Relaxed structures: amorphous La45Si35Al20 oxide

A learned potential made each cell by melting and quenching, and DFT then relaxed it at 0 K.

A cell of the glass, with its volume free (Al7La17O62Si13), relaxed in r2SCAN+rVV10:
99
Lattice="11.2518 0 0 0 11.2518 0 0 0 11.2518" pbc="T T T"
O 5.049 7.281 0.029
Si 10.213 10.367 0.443
O 4.74 1.049 0.653
La 6.891 10.934 0.674
O 0.333 11.036 0.943
O 9.62 4.857 0.997
La 2.977 10.812 1.091
O 4.983 4.314 1.351
Al 7.925 4.325 1.366
O 2.829 7.958 1.4
O 0.193 7.435 1.467
Si 4.444 7.746 1.453
O 9.467 9.456 1.551
O 5.073 9.221 1.782
O 0.06 2.99 2.141
Si 1.628 7.078 2.14
La 3.068 3.237 2.291
O 7.168 5.576 2.289
O 2.193 1.153 2.363
Si 10.137 4.047 2.365
O 1.925 5.511 2.371
Si 5.566 5.268 2.515
O 8.634 3.267 2.603
O 4.765 6.681 2.609
O 6.849 11.08 3.034
Al 5.672 9.83 3.341
O 10.215 5.085 3.609
La 10.571 8.765 3.571
O 1.514 7.718 3.665
O 5.517 4.523 3.946
O 4.087 10.355 3.919
O 6.455 8.498 4.066
O 4.605 1.828 4.17
La 0.764 1.421 4.31
O 2.201 3.394 4.504
O 0.649 10.309 4.453
La 8.026 4.493 4.65
La 1.1 5.424 4.711
Si 4.357 0.42 4.894
La 7.877 0.773 4.961
O 9.623 2.272 5.111
O 9.117 9.704 5.3
Si 6.285 7.851 5.483
O 3.216 5.727 5.587
O 7.018 6.419 5.603
La 4.369 3.611 5.731
La 2.207 9.252 5.72
O 2.975 0.462 5.764
O 5.689 11.214 5.765
O 6.824 2.975 5.933
O 0.291 7.544 5.947
O 4.731 7.839 6.038
O 0.84 1.865 6.596
O 7.067 8.802 6.632
O 10.517 5.21 6.707
Si 8.711 8.995 6.676
Si 3.921 6.562 6.772
O 9.189 7.449 7.006
Si 10.708 6.78 7.12
La 10.316 2.797 7.409
O 4.943 5.531 7.446
O 8.157 1.29 7.648
Al 6.763 2.381 7.597
O 2.745 7.277 7.614
La 2.545 1.409 7.946
O 5.158 1.709 7.936
La 7.086 6.208 8.039
O 9.088 9.82 7.992
O 0.957 9.927 8.012
O 3.479 10.178 8.027
La 5.82 10.562 8.178
O 7.098 3.794 8.586
O 0.051 7.065 8.612
Al 10.624 10.215 8.748
O 3.411 3.509 8.808
O 5.964 7.955 8.873
O 10.467 0.671 8.984
O 0.87 3.19 9.145
Al 1.784 7.074 9.086
Si 2.254 9.906 9.078
Al 8.735 1.079 9.482
O 8.642 5.702 9.734
O 9.396 2.742 9.827
Si 2.172 3.994 9.751
O 6.993 0.876 9.893
Al 8.248 4.017 9.909
O 2.022 5.58 9.911
O 2.203 8.557 9.936
O 2.175 0.026 9.99
O 10.47 9.438 10.347
Si 5.973 8.341 10.429
O 5.329 9.846 10.441
La 5.141 2.734 10.491
O 7.476 8.439 11.043
La 0.194 1.942 11.136
La 9.646 7.27 11.135
O 9.206 0.347 11.226
O 2.408 3.193 11.179
O 7.214 3.646 11.25

A cell of the glass, with its volume free (Al8La16O62Si13), relaxed in r2SCAN+rVV10:
99
Lattice="11.1188 0 0 0 11.1188 0 0 0 11.1188" pbc="T T T"
O 2.391 0.917 0.05
Si 0.942 1.622 0.226
O 2.166 5.139 0.43
O 1.085 8.61 0.408
O 8.442 10.976 0.521
Si 8.013 6.281 0.69
O 6.422 1.935 1.196
O 9.129 2.514 1.275
La 5.506 4.434 1.438
O 9.526 6.393 1.413
La 10.057 9.106 1.353
Al 8.023 1.212 1.553
La 2.67 7.626 1.59
O 0.858 2.144 1.784
O 6.892 6.287 1.875
La 3.851 0.699 1.987
O 5.647 10.411 2.018
O 7.881 8.749 2.135
O 3.796 2.961 2.151
Al 10.401 2.619 2.413
O 10.748 4.325 2.624
Si 10.353 5.887 2.722
La 2.108 4.205 2.834
O 3.858 5.879 2.87
O 0.554 6.819 2.855
O 2.921 9.532 2.965
Al 7.042 10.01 2.957
O 8.032 0.372 3.12
O 6.288 4.085 3.62
O 10.359 9.873 3.657
O 1.91 0.506 4.044
O 10.056 1.878 3.962
O 9.538 6.009 4.12
Al 9.512 0.193 4.203
La 7.201 6.768 4.186
Si 2.527 10.142 4.396
O 4.809 1.808 4.509
O 6.813 9.268 4.514
Al 3.906 6.03 4.634
Si 5.42 3.341 4.73
O 1.092 3.302 4.929
O 4.14 4.283 5.157
La 0.078 7.757 5.233
O 3.95 10.594 5.197
Al 1.26 1.58 5.256
O 2.275 6.161 5.254
O 5.123 7.048 5.287
O 1.836 9.188 5.472
La 9.799 3.811 5.656
O 8.56 10.953 5.692
Si 4.169 0.988 5.789
Si 7.816 9.496 5.761
O 8.83 8.242 5.917
O 6.403 3.034 6.003
O 7.693 5.334 6.111
O 11.073 0.893 6.21
O 2.777 1.707 6.307
O 11.077 5.496 6.652
La 2.148 4.414 6.75
Si 7.012 4.196 7.013
La 4.539 8.706 6.997
O 6.853 9.529 7.049
O 5.066 0.872 7.112
O 8.271 3.323 7.612
La 7.362 0.817 7.693
O 0.093 2.968 7.69
Si 11.085 1.331 7.797
O 11.088 7.674 7.916
O 5.796 4.557 8.002
Si 10.882 6.085 8.176
O 3.356 10.01 8.476
O 1.119 0.514 8.566
O 9.678 1.017 8.594
O 3.395 7.159 8.588
La 8.47 8.13 8.584
O 9.463 5.763 8.836
La 3.367 1.029 8.928
O 5.855 7.956 9.025
O 3.027 3.987 9.135
O 0.922 5.388 9.123
La 1.305 9.159 9.34
O 7.834 10.352 9.273
Al 4.76 4.424 9.36
Si 4.539 7.281 9.735
O 7.452 1.983 9.855
La 9.266 3.518 9.866
O 10.12 9.417 9.904
Al 9.379 11.024 10.066
Si 1.782 4.439 10.166
O 5.279 0.468 10.419
O 0.868 3.07 10.45
O 5.112 3.06 10.379
O 4.873 5.805 10.396
Si 6.109 1.82 10.714
O 8.007 7.557 10.822
O 10.804 0.708 10.99
O 4.184 8.241 11.014
O 7.809 4.845 11.091
La 6.42 9.443 11.098

A cell of the glass, with its volume free (Al7La17O62Si13), relaxed in r2SCAN+rVV10:
99
Lattice="11.2132 0 0 0 11.2132 0 0 0 11.2132" pbc="T T T"
O 10.041 3.843 0.015
Al 3.788 5.015 0.024
La 8.862 6.703 0.218
O 7.536 4.509 0.524
O 0.036 6.538 0.532
O 4.237 6.518 0.831
Si 9.887 10.406 0.783
La 1.927 0.238 0.938
O 8.738 9.139 0.876
O 6.218 10.155 0.859
Si 4.952 2.2 1.053
O 4.1 3.611 1.093
O 0.105 9.808 1.278
La 0.739 3.689 1.473
O 6.765 7.655 1.509
O 3.153 9.325 1.487
Si 7.272 9.21 1.642
O 9.167 0.328 1.695
O 4.139 0.956 1.718
La 1.657 7.731 1.895
O 6.324 2.387 1.987
Al 5.442 6.665 2.041
Al 7.102 3.973 2.118
O 1.473 1.909 2.607
O 5.993 5.168 2.718
O 8.823 6.183 2.668
La 4.667 10.28 3.051
O 8.448 3.641 3.2
O 2.213 5.436 3.235
O 7.243 9.613 3.197
O 10.895 4.617 3.458
O 4.728 7.341 3.527
La 7.929 1.01 3.554
Si 9.32 4.971 3.635
Al 2.155 1.671 4.168
La 4.226 4.62 4.163
O 0.483 7.315 4.2
O 2.629 11.204 4.233
Al 0.867 5.561 4.359
O 3.712 2.434 4.554
O 5.778 0.199 4.712
La 7.656 7.378 4.688
O 6.288 2.822 5.03
O 3.231 8.824 4.998
Si 4.317 7.643 5.101
O 9.431 8.71 5.124
O 9.258 1.563 5.233
O 9.198 5.539 5.155
Si 10.957 8.27 5.323
Al 5.036 1.623 5.39
O 1.147 2.253 5.439
Al 2.206 10.154 5.53
O 0.559 9.659 5.579
O 6.461 5.351 5.656
O 5.667 8.193 5.788
O 3.723 6.343 5.868
O 1.03 4.893 5.996
Si 6.68 3.848 6.226
Si 0.983 3.335 6.591
Si 9.251 2.197 6.686
O 11.058 7.473 6.744
O 8.147 3.435 6.831
O 4.817 1.245 7.062
O 10.59 3.156 7.131
O 2.808 10.51 7.147
La 5.324 10.159 7.213
O 5.595 3.803 7.435
O 7.779 7.142 7.358
La 9.731 5.666 7.547
O 9.164 1.054 7.821
La 2.028 7.146 7.801
O 1.9 3.192 7.894
La 10.162 9.974 7.898
La 5.572 6.156 7.994
O 7.734 9.688 8.2
O 0.697 0.389 8.309
O 4.138 8.051 8.291
O 1.085 9.121 8.509
Si 1.896 10.531 8.535
Si 7.852 8.13 8.682
La 4.033 2.58 8.781
O 0.469 5.818 9.095
O 9.351 7.918 9.288
O 5.434 10.549 9.363
La 10.806 2.043 9.524
O 8.523 5.078 9.495
O 4.314 4.891 9.583
O 6.701 7.646 9.725
O 2.734 10.739 9.892
O 8.25 2.406 10.041
La 7.243 0.319 10.221
O 2.134 7.442 10.422
O 9.869 10.929 10.436
Si 1.093 6.203 10.532
La 4.369 8.83 10.513
Si 8.525 3.871 10.595
O 5.353 1.885 10.728
O 1.199 2.047 11.041
O 2.012 4.993 11.172

A cell of the glass, with its volume free (Al7La17O62Si13), relaxed in r2SCAN+rVV10:
99
Lattice="11.2931 0 0 0 11.2931 0 0 0 11.2931" pbc="T T T"
La 1.77 0.088 0.124
O 4.936 6.259 0.29
La 8.559 1.484 0.504
Al 0.406 3.087 0.467
La 7.174 5.651 0.465
O 8.298 10.309 0.587
O 1.191 8.957 0.725
O 9.613 6.302 1.101
Si 6.966 9.51 1.059
O 4.155 1.639 1.205
O 1.51 2.095 1.316
O 3.888 8.303 1.337
O 10.427 3.852 1.417
O 3.102 4.435 1.388
La 9.937 8.799 1.43
O 7.564 8.161 1.834
O 10.65 11.175 1.841
Al 2.993 2.8 1.89
Al 2.477 8.955 2.032
Si 9.881 5.167 2.24
O 6.167 10.31 2.227
O 2.621 10.672 2.241
O 5.945 4.622 2.339
La 3.973 6.071 2.624
O 8.812 1.469 2.945
O 8.4 4.852 2.932
Si 9.969 0.339 3.222
O 2.181 7.661 3.164
La 4.547 0.317 3.327
O 10.811 5.778 3.361
O 3.312 2.413 3.57
Si 6.862 5.002 3.601
O 11.074 8.695 3.832
O 9.119 10.283 3.85
O 6.241 6.434 4.13
O 1.285 3.95 4.196
La 6.78 8.727 4.183
O 4.426 9.399 4.344
O 10.814 0.893 4.494
Al 1.172 7.868 4.534
Si 2.679 3.388 4.752
Al 0.189 5.118 4.826
O 6.885 4.051 4.897
O 3.708 4.666 4.851
Si 9.923 9.218 4.852
O 6.366 0.971 5.028
La 8.538 2.54 4.969
O 8.867 8.085 5.284
O 0.928 6.529 5.603
O 1.968 9.078 5.599
O 10.208 4.251 5.74
Si 3.557 9.542 5.701
O 2.405 2.433 6.035
O 3.376 11.121 6.08
La 0.926 0.3 6.199
O 10.56 9.795 6.228
O 6.789 9.902 6.244
Si 6.685 0.211 6.404
La 5.175 5.245 6.54
O 8.201 0.88 6.845
O 4.174 8.581 6.852
O 5.315 3.208 7.315
Al 9.983 4.663 7.409
O 7.034 7.228 7.623
La 9.386 8.177 7.73
O 5.817 0.414 7.779
La 3.731 1.68 7.831
O 8.221 4.785 7.773
La 2.241 7.458 7.82
O 3.299 5.551 7.959
O 10.662 6.178 7.992
O 10.518 0.734 8.075
Si 8.919 0.34 8.267
O 10.567 3.394 8.489
La 5.788 9.314 8.526
O 8.501 10.119 8.544
O 1.451 1.618 8.628
Si 7.422 5.988 8.611
Si 11.221 1.995 8.991
La 6.811 2.898 9.103
O 6.125 5.27 9.241
O 8.515 1.329 9.438
O 1.383 9.526 9.406
O 4.113 8.043 9.512
O 8.391 6.603 9.747
O 4.473 2.798 10.074
O 3.838 0.29 10.242
O 1.531 6.939 10.169
La 3.379 4.992 10.26
La 10.68 5.669 10.296
O 10.583 8.198 10.453
Si 0.909 8.424 10.467
O 10.989 1.819 10.629
O 1.116 4.193 10.64
O 6.323 1.216 11.012
Si 4.738 1.433 10.984
O 7.964 3.68 11.023
Al 4.659 7.946 11.149
O 6.116 8.975 11.053

A cell of the glass, with its volume free (Al8La16O62Si13), relaxed in r2SCAN+rVV10:
99
Lattice="11.235 0 0 0 11.235 0 0 0 11.235" pbc="T T T"
O 2.738 0.546 0.197
O 3.911 5.253 0.24
O 0.717 8.174 0.21
O 7.912 1.783 0.288
Si 7.795 5.11 0.533
O 4.423 7.775 0.545
O 6.468 6.09 0.554
O 6.772 9.89 0.589
O 9.222 5.871 0.731
La 5.335 0.887 0.862
O 0.026 11.19 1.097
O 4.406 2.991 1.231
La 9.053 10.31 1.464
Si 0.507 7.995 1.841
Al 7.925 2.362 1.949
O 7.785 4.128 1.854
O 4.178 10.448 1.95
O 0.293 3.673 2.176
O 0.81 6.406 2.157
O 10.24 8.269 2.329
La 1.876 0.092 2.418
O 9.487 1.845 2.492
La 5.457 8.648 2.463
O 1.689 8.872 2.529
O 6.801 1.216 2.661
La 2.832 4.476 2.789
La 9.805 5.771 3.046
Si 10.694 2.686 3.164
O 2.902 2.255 3.396
O 7.64 9.502 3.457
O 3.877 6.528 3.582
O 0.364 1.524 3.894
O 6.489 7.046 4.061
O 10.052 3.731 4.258
O 5.006 4.365 4.516
La 2.142 7.566 4.567
O 2.945 0.091 4.736
O 1.583 5.269 4.739
Al 7.629 8.221 4.671
O 4.267 9.028 4.659
La 7.174 0.306 4.83
Si 3.396 1.662 4.768
Al 5.177 6.126 4.762
O 5.014 1.746 4.946
O 8.979 7.082 4.952
Al 10.862 0.526 5.134
O 7.281 3.031 5.105
O 11.103 10.057 5.076
O 9.251 1.078 5.409
Si 5.722 3.205 5.383
Si 3.568 10.103 5.623
O 2.803 2.273 6.133
O 7.207 9.099 6.131
Al 0.9 5.133 6.333
La 9.2 3.213 6.377
O 10.428 5.518 6.378
O 2.379 9.272 6.353
O 5.055 6.415 6.51
Si 9.177 6.523 6.498
O 0.46 0.946 6.678
O 4.54 10.674 6.761
O 5.367 3.3 6.973
O 8.016 5.521 7.033
O 1.498 6.68 7.036
O 6.911 0.997 7.105
Si 1.511 2.11 7.137
O 0.732 3.53 7.067
La 0.19 9.645 7.228
O 9.376 7.895 7.352
Al 8.092 9.062 7.639
La 4.768 8.33 7.77
O 8.916 10.614 7.942
La 4.671 1.271 8.248
Si 7.922 0.639 8.302
La 6.14 4.94 8.324
O 2.192 1.621 8.509
O 8.727 2.022 8.681
Si 1.549 6.974 8.659
O 6.917 8.748 8.872
O 0.109 7.778 9.04
O 2.717 8.048 8.979
O 1.559 5.598 9.434
O 6.919 0.286 9.534
O 5.141 6.569 9.522
O 0.691 10.176 9.653
O 4.733 10.182 9.726
O 4.627 3.158 9.811
Al 6.461 9.898 10.11
Si 11.064 8.906 10.243
Al 8.709 2.75 10.317
O 7.765 4.296 10.325
La 0.803 1.317 10.516
O 10.396 3.103 10.55
O 9.579 9.232 10.661
La 2.955 9.48 10.968
Si 3.761 3.621 11.116
Si 4.987 6.428 11.121
O 2.145 3.41 11.181
La 0.299 4.959 11.183

A cell of the glass, with its volume free (Al7La17O62Si13), relaxed in r2SCAN+rVV10:
99
Lattice="11.1388 0 0 0 11.1388 0 0 0 11.1388" pbc="T T T"
O 10.528 10.056 0.032
La 11.047 1.461 0.069
O 0.967 6.737 0.106
O 1.921 0.121 0.716
O 9.91 5.227 0.724
Al 3.475 0.977 0.785
La 3.207 6.153 0.993
La 6.612 1.758 1.173
O 3.04 8.561 1.179
O 4.808 0.202 1.592
O 8.549 9.407 1.639
Si 10.133 9.748 1.593
Al 8.256 7.629 1.681
O 3.205 2.379 1.8
O 7.738 4.245 1.902
O 6.6 7.223 1.923
La 5.237 9.12 1.968
O 10.084 2.528 2.109
Al 9.494 4.205 2.086
O 0.039 8.697 2.235
O 4.312 4.701 2.432
O 10.46 11.115 2.399
Si 4.015 3.195 2.928
O 7.809 1.124 3.027
La 1.782 10.279 2.972
Al 9.534 1.228 3.199
O 2.038 6.219 3.191
O 5.525 2.68 3.296
O 4.418 7.272 3.292
O 10.43 4.837 3.419
La 6.323 5.565 3.438
O 8.802 7.315 3.351
La 11.069 6.948 3.959
Si 3.066 7.067 4.139
O 1.097 0.99 4.182
O 3.079 3.116 4.292
O 3.721 0.265 4.381
O 5.839 9.776 4.432
O 2.21 8.458 4.507
Al 2.59 1.506 4.872
O 9.587 1.563 4.949
La 0.082 3.315 4.879
La 7.174 2.38 4.958
O 8.277 4.498 5.197
La 7.799 8.648 5.152
Si 4.87 10.715 5.317
O 3.404 6.479 5.614
O 10.418 8.826 5.745
O 5.62 4.379 5.796
O 6.49 6.85 5.779
O 1.04 4.961 6.035
O 5.759 0.774 6.079
O 2.225 1.944 6.507
O 9.275 6.708 6.46
La 3.266 4.237 6.562
Si 8.778 5.11 6.596
O 4.08 10.048 6.556
Si 6.116 5.604 6.738
O 8.098 10.438 6.657
La 10.513 11.044 6.923
O 10.017 4.258 7.142
Si 10.306 7.875 7.09
La 2.693 8.298 7.068
Al 6.882 0.302 7.4
O 0.536 7.086 7.42
O 7.48 5.216 7.636
Al 0.294 5.26 7.728
O 4.947 5.821 7.876
O 1.366 10.166 7.873
O 7.681 1.745 8.004
La 3.202 0.682 8.238
O 4.408 2.872 8.289
O 9.75 8.789 8.269
O 1.7 4.46 8.485
O 5.43 8.186 8.654
O 5.952 10.741 8.652
O 9.981 0.872 8.996
Si 4.699 6.802 9.202
O 10.528 5.62 9.323
O 3.115 7.143 9.303
Si 8.578 1.685 9.378
Si 5.241 9.585 9.525
O 3.664 9.903 9.646
O 1.664 2.058 9.696
Si 1.934 3.638 9.844
Si 4.667 3.02 9.873
O 8.99 3.044 10.144
La 8.391 9.444 10.075
O 3.431 4.019 10.417
O 4.304 1.529 10.467
O 6.077 3.424 10.509
La 7.768 5.138 10.499
O 5.334 6.225 10.541
O 7.963 0.706 10.566
La 1.633 8.967 10.56
Si 11.109 5.543 10.821
O 6.091 9.391 10.873
O 0.896 4.139 11.007
O 8.52 7.361 11.096
